Relaxed structures from a DFT study of Fe in place of Al at the 180° domain wall on (10-10) in wurtzite AlN

They can include metastable forms and reference structures, such as a clean host or a free molecule. Learned potentials proposed many of the starting structures, and made any amorphous part.

The defect with the wall at one place (Al107FeN108, net moment 5 μB), relaxed in r2SCAN+rVV10:
216
Lattice="9.9454 0 0 0 9.3111 0 -0.0006 1.5534 24.2525" pbc="T T T"
N 2.723 2.242 0.94
Al 4.643 2.242 0.947
N 7.695 2.242 0.94
Al 9.615 2.242 0.946
N 2.723 5.346 0.94
Al 4.643 5.346 0.947
N 7.695 5.346 0.94
Al 9.615 5.346 0.946
N 2.723 8.45 0.941
Al 4.643 8.449 0.947
N 7.695 8.449 0.94
Al 9.615 8.449 0.946
N 0.253 0.69 1.813
Al 2.141 0.69 1.804
N 5.226 0.69 1.814
Al 7.114 0.69 1.803
N 0.253 3.794 1.812
Al 2.141 3.794 1.803
N 5.226 3.794 1.814
Al 7.113 3.794 1.802
N 0.253 6.898 1.813
Al 2.141 6.898 1.804
N 5.226 6.898 1.814
Al 7.114 6.898 1.803
N 2.732 0.69 3.602
Al 4.627 0.69 3.608
N 7.704 0.691 3.602
Al 9.599 0.69 3.607
N 2.732 3.794 3.601
Al 4.627 3.794 3.607
N 7.704 3.794 3.6
Al 9.599 3.794 3.604
N 2.732 6.898 3.602
Al 4.627 6.898 3.608
N 7.704 6.898 3.602
Al 9.599 6.898 3.607
N 0.245 2.244 4.494
Al 2.144 2.243 4.495
N 5.218 2.243 4.497
Al 7.116 2.243 4.494
N 0.245 5.345 4.494
Al 2.144 5.346 4.495
N 5.218 5.346 4.497
Al 7.116 5.346 4.494
N 0.245 8.45 4.496
Al 2.144 8.45 4.496
N 5.218 8.45 4.498
Al 7.117 8.45 4.495
N 2.731 2.243 6.288
Al 4.628 2.243 6.29
N 7.703 2.244 6.287
Al 9.601 2.245 6.285
N 2.731 5.345 6.288
Al 4.628 5.346 6.29
N 7.703 5.345 6.287
Al 9.601 5.343 6.285
N 2.73 8.45 6.29
Al 4.628 8.45 6.291
N 7.704 8.45 6.288
Al 9.602 8.45 6.288
N 0.244 0.696 7.175
Al 2.141 0.692 7.183
N 5.218 0.691 7.184
Al 7.115 0.691 7.18
N 0.245 3.794 7.183
Al 2.143 3.794 7.183
N 5.217 3.794 7.186
Al 7.114 3.794 7.183
N 0.244 6.892 7.175
Al 2.141 6.897 7.183
N 5.218 6.897 7.184
Al 7.115 6.897 7.18
N 2.734 0.695 8.975
Al 4.629 0.694 8.977
N 7.702 0.692 8.974
Al 9.6 0.698 8.967
N 2.73 3.794 8.977
Al 4.629 3.794 8.979
N 7.704 3.794 8.976
Al 9.603 3.794 8.976
N 2.734 6.893 8.975
Al 4.629 6.895 8.977
N 7.702 6.897 8.974
Al 9.6 6.89 8.967
N 0.267 8.45 9.806
N 0.243 2.243 9.872
Al 2.139 2.243 9.868
N 5.217 2.243 9.875
Al 7.111 2.243 9.867
N 0.243 5.346 9.872
Al 2.139 5.346 9.868
N 5.217 5.346 9.875
Al 7.111 5.346 9.867
Al 2.153 8.45 9.863
N 5.208 8.45 9.869
Al 7.103 8.45 9.856
N 2.739 2.246 11.662
Al 4.625 2.246 11.674
N 7.708 2.243 11.661
Al 9.594 2.252 11.669
N 2.739 5.343 11.662
Al 4.625 5.343 11.674
N 7.708 5.346 11.661
Al 9.594 5.337 11.669
N 2.738 8.45 11.664
Al 4.632 8.45 11.675
Fe 9.604 8.45 11.673
N 7.644 8.45 11.66
N 0.232 3.794 12.539
Al 2.151 3.795 12.532
N 5.209 3.795 12.541
Al 7.127 3.795 12.533
Al 2.167 6.894 12.539
N 5.197 6.893 12.545
Al 7.117 6.89 12.536
Al 2.167 10.006 12.539
N 5.197 10.007 12.545
Al 7.117 10.01 12.536
N 0.252 6.846 12.57
N 0.252 10.054 12.57
Al 0.333 3.795 14.418
N 2.254 3.795 14.411
Al 5.31 3.795 14.419
N 7.231 3.795 14.412
Al 0.346 6.893 14.438
N 2.265 6.9 14.42
Al 5.305 6.897 14.422
N 7.227 6.897 14.412
Al 0.346 10.008 14.438
N 2.265 10.001 14.42
Al 5.305 10.003 14.422
N 7.227 10.004 14.412
Al 2.839 2.246 15.28
N 4.727 2.245 15.291
Al 7.811 2.243 15.278
N 9.699 2.247 15.298
Al 2.839 5.344 15.28
N 4.727 5.344 15.29
Al 7.811 5.346 15.278
N 9.699 5.343 15.298
Al 2.843 8.45 15.284
N 4.729 8.45 15.292
Al 7.812 8.45 15.273
N 9.702 8.45 15.291
Al 0.352 2.245 17.088
N 2.248 2.244 17.078
Al 5.325 2.244 17.084
N 7.22 2.243 17.077
Al 0.352 5.344 17.088
N 2.248 5.346 17.078
Al 5.325 5.346 17.084
N 7.22 5.346 17.077
Al 0.352 8.45 17.087
N 2.248 8.45 17.08
Al 5.327 8.45 17.084
N 7.222 8.45 17.075
Al 2.836 3.795 17.972
N 4.734 3.795 17.974
Al 7.807 3.795 17.971
N 9.706 3.795 17.978
Al 2.835 6.898 17.971
N 4.734 6.899 17.973
Al 7.808 6.899 17.969
N 9.706 6.898 17.975
Al 2.835 10.003 17.971
N 4.734 10.002 17.973
Al 7.808 10.003 17.969
N 9.706 10.003 17.975
Al 0.348 3.795 19.77
N 2.247 3.795 19.766
Al 5.321 3.795 19.768
N 7.219 3.795 19.765
Al 0.348 6.899 19.768
N 2.247 6.899 19.765
Al 5.321 6.899 19.767
N 7.22 6.899 19.764
Al 0.348 10.003 19.768
N 2.247 10.003 19.765
Al 5.321 10.003 19.767
N 7.22 10.002 19.763
Al 2.838 2.243 20.655
N 4.733 2.243 20.66
Al 7.81 2.243 20.654
N 9.706 2.243 20.661
Al 2.838 5.347 20.655
N 4.733 5.347 20.66
Al 7.81 5.347 20.654
N 9.706 5.347 20.661
Al 2.838 8.451 20.654
N 4.733 8.451 20.66
Al 7.811 8.451 20.653
N 9.706 8.451 20.66
N 2.239 2.243 22.448
N 7.211 2.243 22.447
N 2.239 5.347 22.448
N 7.211 5.347 22.447
N 2.239 8.451 22.448
N 7.211 8.451 22.447
Al 0.351 2.243 22.459
Al 5.324 2.243 22.459
Al 0.351 5.347 22.459
Al 5.324 5.347 22.459
Al 0.351 8.451 22.459
Al 5.324 8.451 22.458
Al 2.822 3.795 23.316
N 4.742 3.795 23.321
Al 7.794 3.795 23.315
N 9.714 3.795 23.321
Al 2.822 6.899 23.315
N 4.742 6.899 23.321
Al 7.794 6.899 23.315
N 9.714 6.899 23.321
Al 2.822 10.003 23.316
N 4.742 10.003 23.321
Al 7.794 10.003 23.315
N 9.714 10.002 23.321

The defect with the wall at one place (Al107FeN108, net moment 5 μB), relaxed in r2SCAN+rVV10:
216
Lattice="9.9454 0 0 0 9.3111 0 -0.0006 1.5534 24.2525" pbc="T T T"
N 2.723 2.242 0.94
Al 4.643 2.242 0.946
N 7.696 2.242 0.94
Al 9.615 2.242 0.946
N 2.723 5.346 0.94
Al 4.643 5.346 0.946
N 7.696 5.346 0.94
Al 9.615 5.346 0.946
N 2.723 8.449 0.94
Al 4.643 8.449 0.947
N 7.696 8.449 0.94
Al 9.615 8.449 0.946
N 0.254 0.69 1.813
Al 2.142 0.69 1.803
N 5.226 0.69 1.814
Al 7.114 0.69 1.803
N 0.254 3.794 1.812
Al 2.142 3.794 1.803
N 5.226 3.794 1.813
Al 7.114 3.794 1.802
N 0.254 6.898 1.813
Al 2.142 6.898 1.803
N 5.226 6.898 1.814
Al 7.114 6.898 1.803
N 2.732 0.69 3.602
Al 4.627 0.69 3.608
N 7.705 0.69 3.602
Al 9.6 0.69 3.607
N 2.732 3.794 3.601
Al 4.627 3.794 3.607
N 7.705 3.794 3.601
Al 9.6 3.794 3.604
N 2.732 6.898 3.602
Al 4.627 6.898 3.608
N 7.705 6.898 3.602
Al 9.6 6.898 3.607
N 0.246 2.243 4.494
Al 2.145 2.243 4.495
N 5.219 2.243 4.497
Al 7.117 2.243 4.495
N 0.246 5.345 4.494
Al 2.145 5.346 4.495
N 5.219 5.346 4.497
Al 7.117 5.345 4.495
N 0.246 8.45 4.496
Al 2.145 8.45 4.496
N 5.219 8.45 4.498
Al 7.118 8.45 4.496
N 2.732 2.243 6.288
Al 4.63 2.243 6.29
N 7.704 2.244 6.288
Al 9.602 2.245 6.285
N 2.732 5.345 6.288
Al 4.63 5.346 6.29
N 7.704 5.345 6.288
Al 9.602 5.343 6.285
N 2.731 8.45 6.29
Al 4.629 8.45 6.29
N 7.705 8.45 6.289
Al 9.603 8.45 6.289
N 0.245 0.696 7.176
Al 2.143 0.692 7.184
N 5.219 0.691 7.184
Al 7.116 0.691 7.182
N 0.246 3.794 7.184
Al 2.144 3.794 7.184
N 5.218 3.794 7.186
Al 7.116 3.794 7.185
N 0.245 6.893 7.176
Al 2.143 6.897 7.184
N 5.219 6.897 7.184
Al 7.116 6.897 7.182
N 2.735 0.695 8.975
Al 4.63 0.694 8.975
N 7.704 0.691 8.975
Al 9.601 0.699 8.966
N 2.732 3.794 8.977
Al 4.63 3.794 8.978
N 7.705 3.794 8.977
Al 9.603 3.794 8.976
N 2.736 6.893 8.975
Al 4.63 6.895 8.975
N 7.704 6.897 8.975
Al 9.601 6.89 8.966
N 0.268 8.45 9.809
N 0.245 2.243 9.873
Al 2.144 2.243 9.873
N 5.22 2.243 9.874
Al 7.116 2.243 9.873
N 0.245 5.346 9.873
Al 2.144 5.346 9.873
N 5.22 5.345 9.874
Al 7.116 5.346 9.873
Al 2.157 8.45 9.867
N 5.21 8.45 9.868
Al 7.107 8.45 9.862
N 2.735 2.246 11.664
Al 4.631 2.246 11.668
N 7.703 2.243 11.667
Al 9.601 2.251 11.666
N 2.735 5.343 11.664
Al 4.631 5.343 11.668
N 7.703 5.346 11.667
Al 9.601 5.338 11.666
N 2.733 8.45 11.667
Al 4.638 8.45 11.669
Fe 9.607 8.45 11.668
N 7.641 8.45 11.667
N 0.244 3.794 12.565
Al 2.138 3.795 12.558
N 5.219 3.795 12.566
Al 7.113 3.795 12.559
N 0.267 6.846 12.598
Al 2.154 6.894 12.562
N 5.209 6.893 12.568
Al 7.103 6.889 12.564
Al 2.154 10.006 12.562
N 5.21 10.007 12.568
Al 7.103 10.011 12.564
N 0.267 10.054 12.598
N 2.736 3.795 14.353
Al 4.626 3.795 14.364
N 7.712 3.795 14.353
Al 9.6 3.795 14.365
N 2.741 6.898 14.359
Al 4.627 6.897 14.369
N 7.71 6.897 14.354
Al 9.598 6.894 14.378
N 2.741 10.002 14.359
Al 4.627 10.003 14.369
N 7.71 10.003 14.354
Al 9.598 10.007 14.378
N 0.233 2.247 15.239
Al 2.153 2.243 15.224
N 5.209 2.244 15.23
Al 7.128 2.245 15.224
N 0.233 5.342 15.24
Al 2.153 5.346 15.224
N 5.209 5.345 15.23
Al 7.128 5.345 15.224
N 0.235 8.45 15.232
Al 2.155 8.45 15.224
N 5.21 8.45 15.229
Al 7.128 8.45 15.222
Al 0.336 2.245 17.114
N 2.256 2.244 17.103
Al 5.308 2.244 17.108
N 7.228 2.243 17.102
Al 0.336 5.345 17.114
N 2.256 5.346 17.103
Al 5.308 5.346 17.108
N 7.228 5.346 17.102
Al 0.336 8.45 17.111
N 2.256 8.45 17.102
Al 5.309 8.45 17.108
N 7.229 8.45 17.101
Al 2.838 3.795 17.966
N 4.726 3.795 17.977
Al 7.81 3.795 17.966
N 9.697 3.795 17.982
Al 2.838 6.899 17.965
N 4.726 6.899 17.975
Al 7.81 6.899 17.964
N 9.698 6.899 17.978
Al 2.838 10.002 17.965
N 4.726 10.002 17.975
Al 7.81 10.002 17.964
N 9.698 10.002 17.978
Al 0.35 3.795 19.775
N 2.246 3.795 19.765
Al 5.322 3.795 19.772
N 7.218 3.795 19.765
Al 0.35 6.899 19.773
N 2.246 6.899 19.764
Al 5.322 6.899 19.771
N 7.219 6.899 19.763
Al 0.35 10.002 19.773
N 2.246 10.002 19.764
Al 5.322 10.002 19.771
N 7.219 10.002 19.763
Al 2.836 2.243 20.652
N 4.732 2.243 20.66
Al 7.809 2.243 20.652
N 9.705 2.243 20.661
Al 2.836 5.347 20.652
N 4.732 5.347 20.66
Al 7.809 5.347 20.652
N 9.705 5.347 20.661
Al 2.836 8.451 20.652
N 4.732 8.451 20.659
Al 7.809 8.451 20.652
N 9.705 8.451 20.66
N 2.239 2.243 22.448
N 7.211 2.243 22.447
N 2.239 5.347 22.448
N 7.211 5.347 22.447
N 2.239 8.451 22.447
N 7.211 8.451 22.447
Al 0.351 2.243 22.46
Al 5.324 2.243 22.459
Al 0.351 5.347 22.46
Al 5.324 5.347 22.459
Al 0.351 8.451 22.459
Al 5.324 8.451 22.459
Al 2.822 3.795 23.315
N 4.742 3.795 23.321
Al 7.794 3.795 23.314
N 9.714 3.795 23.321
Al 2.822 6.899 23.315
N 4.742 6.899 23.321
Al 7.794 6.899 23.314
N 9.714 6.899 23.321
Al 2.822 10.003 23.315
N 4.742 10.003 23.321
Al 7.794 10.002 23.315
N 9.714 10.002 23.321
